Relaxed point defects in CaHf7S12 (C2/m)

Each is one defect in a periodic cell, named by the atoms that it adds and removes. Nearby atoms may have rearranged, and its site needn't be the most stable one. Unless it was free, the lattice is the bulk crystal's, which may come from another functional.

One interstitial He atom (Ca3HeHf21S36), relaxed in r2SCAN with the lattice free:
61
Lattice="-9.3397 -5.3939 0.0015 -9.3398 5.394 0.0015 14.5534 -0.0001 -12.8013" pbc="T T T"
Ca 2.096 -0.028 -12.791
Ca 8.313 -0.012 -12.793
He -1.027 1.754 -12.791
Ca 5.191 5.366 -12.793
S -0.002 -3.593 -10.921
S 3.109 -1.846 -10.921
S 0.015 -0.037 -10.905
S 6.228 -0.023 -10.927
S -3.135 1.797 -10.91
S 3.108 1.799 -10.927
S 0.001 3.566 -10.909
S 6.223 3.551 -10.928
S 3.114 5.373 -10.921
Hf 4.136 -3.613 -9.41
Hf 1.04 -1.836 -9.408
Hf 7.256 -1.823 -9.421
Hf -2.073 -0.025 -9.439
Hf 4.156 -0.022 -9.44
Hf 10.387 -0.014 -9.432
Hf 1.036 1.782 -9.42
Hf 7.258 1.781 -9.422
Hf 4.147 3.567 -9.423
S 2.081 -3.605 -7.873
S -1.037 -1.834 -7.887
S 5.193 -1.831 -7.888
S -4.166 -0.026 -7.894
S 2.062 -0.02 -7.894
S 8.285 -0.02 -7.896
S -1.035 1.788 -7.892
S 5.193 1.788 -7.891
S 2.083 3.559 -7.889
Hf -8.303 -0.029 -6.391
Hf -2.076 -0.02 -6.392
Hf 4.15 -0.02 -6.392
S -6.232 -3.606 -4.891
S -9.35 -1.835 -4.894
S -3.12 -1.831 -4.897
S -12.44 -0.027 -4.887
S -6.212 -0.021 -4.888
S 0.011 -0.021 -4.89
S -9.348 1.788 -4.909
S -3.12 1.788 -4.893
S -6.23 3.559 -4.896
Hf -8.302 -3.612 -3.363
Hf -11.414 -1.827 -3.36
Hf -5.183 -1.823 -3.363
Hf -8.313 -0.015 -3.352
Hf -11.404 1.781 -3.372
Hf -5.185 1.78 -3.362
Hf -8.306 3.558 -3.375
Hf -14.534 -0.026 -3.342
Hf -2.083 -0.023 -3.344
S -4.133 -3.597 -1.873
S -7.268 -1.829 -1.873
S -10.381 -0.022 -1.862
S -4.155 -0.023 -1.857
S 2.058 -0.038 -1.879
S -7.265 1.8 -1.862
S -1.035 1.798 -1.857
S -10.375 3.548 -1.862
S -4.15 3.55 -1.855
